Relaxed crystal structures

Ru4Zn2Si3 (I4/mmm), relaxed in r2SCAN:
{"group": "I4/mmm", "cell": {"a": 2.918, "c": 26.937}, "sites": [["Si", "2a", 0, 0, 0], ["Ru", "4e", 0, 0, 0.4469], ["Si", "4e", 0, 0, 0.1109], ["Ru", "4e", 0, 0, 0.3412], ["Zn", "4e", 0, 0, 0.2203]]}

Ru2AlSi2 (I4/mmm), relaxed in r2SCAN:
{"group": "I4/mmm", "cell": {"a": 3.108, "c": 13.53}, "sites": [["Al", "2a", 0, 0, 0], ["Ru", "4e", 0, 0, 0.383], ["Si", "4e", 0, 0, 0.1978]]}

Ru2AlGeSi (P4/mmm), relaxed in r2SCAN:
{"group": "P4/mmm", "cell": {"a": 2.964, "c": 16.391}, "sites": [["Si", "2g", 0, 0, 0.0718], ["Ru", "2h", 0.5, 0.5, 0.1467], ["Al", "2g", 0, 0, 0.2457], ["Ru", "2h", 0.5, 0.5, 0.3413], ["Ge", "2g", 0, 0, 0.4253]]}

Ru4ZnGeSi3 (Cmcm), relaxed in r2SCAN:
{"group": "Cmcm", "cell": {"a": 4.178, "b": 26.596, "c": 4.182}, "sites": [["Si", "4c", 0, 0.2492, 0.25], ["Si", "4c", 0, 0.1385, 0.25], ["Si", "4c", 0, 0.3579, 0.25], ["Zn", "4c", 0, 0.0283, 0.25], ["Ge", "4c", 0, 0.4653, 0.25], ["Ru", "4c", 0, 0.8046, 0.25], ["Ru", "4c", 0, 0.6965, 0.25], ["Ru", "4c", 0, 0.913, 0.25], ["Ru", "4c", 0, 0.5894, 0.25]]}

Ru4Zn2Si3 (I4/mmm), relaxed in r2SCAN:
{"group": "I4/mmm", "cell": {"a": 2.915, "c": 81.147}, "sites": [["Si", "2a", 0, 0, 0], ["Si", "4e", 0, 0, 0.0368], ["Si", "4e", 0, 0, 0.1095], ["Si", "4e", 0, 0, 0.1463], ["Si", "4e", 0, 0, 0.183], ["Zn", "4e", 0, 0, 0.0732], ["Zn", "4e", 0, 0, 0.2195], ["Zn", "4e", 0, 0, 0.2602], ["Ru", "4e", 0, 0, 0.4824], ["Ru", "4e", 0, 0, 0.4473], ["Ru", "4e", 0, 0, 0.4064], ["Ru", "4e", 0, 0, 0.3713], ["Ru", "4e", 0, 0, 0.3359], ["Ru", "4e", 0, 0, 0.3009]]}

Ru2Al2Si (I4/mmm), relaxed in r2SCAN:
{"group": "I4/mmm", "cell": {"a": 3.024, "c": 14.327}, "sites": [["Si", "2a", 0, 0, 0], ["Ru", "4e", 0, 0, 0.4009], ["Al", "4e", 0, 0, 0.1936]]}

Ru8Al4Ge3Si3 (P4mm), relaxed in r2SCAN:
{"group": "P4mm", "cell": {"a": 2.964, "c": 28.262}, "sites": [["Ge", "1a", 0, 0, 0.0434], ["Ru", "1b", 0.5, 0.5, 0.092], ["Al", "1a", 0, 0, 0.1477], ["Ru", "1b", 0.5, 0.5, 0.2024], ["Si", "1a", 0, 0, 0.2518], ["Ru", "1b", 0.5, 0.5, 0.3011], ["Al", "1a", 0, 0, 0.3554], ["Ru", "1b", 0.5, 0.5, 0.4098], ["Ge", "1a", 0, 0, 0.4615], ["Ru", "1b", 0.5, 0.5, 0.5136], ["Al", "1a", 0, 0, 0.5678], ["Ru", "1b", 0.5, 0.5, 0.6248], ["Si", "1a", 0, 0, 0.6684], ["Si", "1a", 0, 0, 0.7516], ["Ru", "1b", 0.5, 0.5, 0.795], ["Al", "1a", 0, 0, 0.8525], ["Ru", "1b", 0.5, 0.5, 0.908], ["Ge", "1a", 0, 0, 0.9567]]}

Ru8Al3Ge4Si3 (P4mm), relaxed in r2SCAN:
{"group": "P4mm", "cell": {"a": 4.173, "c": 14.218}, "sites": [["Ge", "1a", 0, 0, 0.0867], ["Ge", "1b", 0.5, 0.5, 0.0869], ["Ru", "2c", 0.5, 0, 0.1846], ["Al", "1a", 0, 0, 0.2945], ["Al", "1b", 0.5, 0.5, 0.2943], ["Ru", "2c", 0.5, 0, 0.4046], ["Si", "1a", 0, 0, 0.501], ["Si", "1b", 0.5, 0.5, 0.4988], ["Ru", "2c", 0.5, 0, 0.6022], ["Al", "1a", 0, 0, 0.7063], ["Si", "1b", 0.5, 0.5, 0.7065], ["Ru", "2c", 0.5, 0, 0.8122], ["Ge", "1a", 0, 0, 0.9138], ["Ge", "1b", 0.5, 0.5, 0.9154]]}

Ru8Al3Ge4Si3 (P4/nmm), relaxed in r2SCAN:
{"group": "P4/nmm", "origin": 2, "cell": {"a": 5.9, "c": 14.209}, "sites": [["Ge", "2c", 0.25, 0.25, 0.0822], ["Ge", "2c", 0.25, 0.25, 0.9107], ["Ge", "4f", 0.75, 0.25, 0.0865], ["Ru", "8j", 0.004, 0.004, 0.1864], ["Ru", "8j", 0.0044, 0.0044, 0.4012], ["Si", "2c", 0.25, 0.25, 0.2931], ["Al", "2c", 0.25, 0.25, 0.7057], ["Al", "4f", 0.75, 0.25, 0.2941], ["Si", "2b", 0.75, 0.25, 0.5], ["Si", "2c", 0.25, 0.25, 0.5038]]}

Ru8Al3Ge4Si3 (R-3m), relaxed in r2SCAN:
{"group": "R-3m", "cell": {"a": 4.148, "c": 51.212}, "sites": [["Si", "3a", 0, 0, 0], ["Ru", "6c", 0, 0, 0.0495], ["Ge", "6c", 0, 0, 0.0986], ["Ru", "6c", 0, 0, 0.1494], ["Si", "6c", 0, 0, 0.1986], ["Al", "6c", 0, 0, 0.2993], ["Ru", "6c", 0, 0, 0.3496], ["Ge", "6c", 0, 0, 0.4002], ["Ru", "6c", 0, 0, 0.4508], ["Al", "3b", 0, 0, 0.5]]}
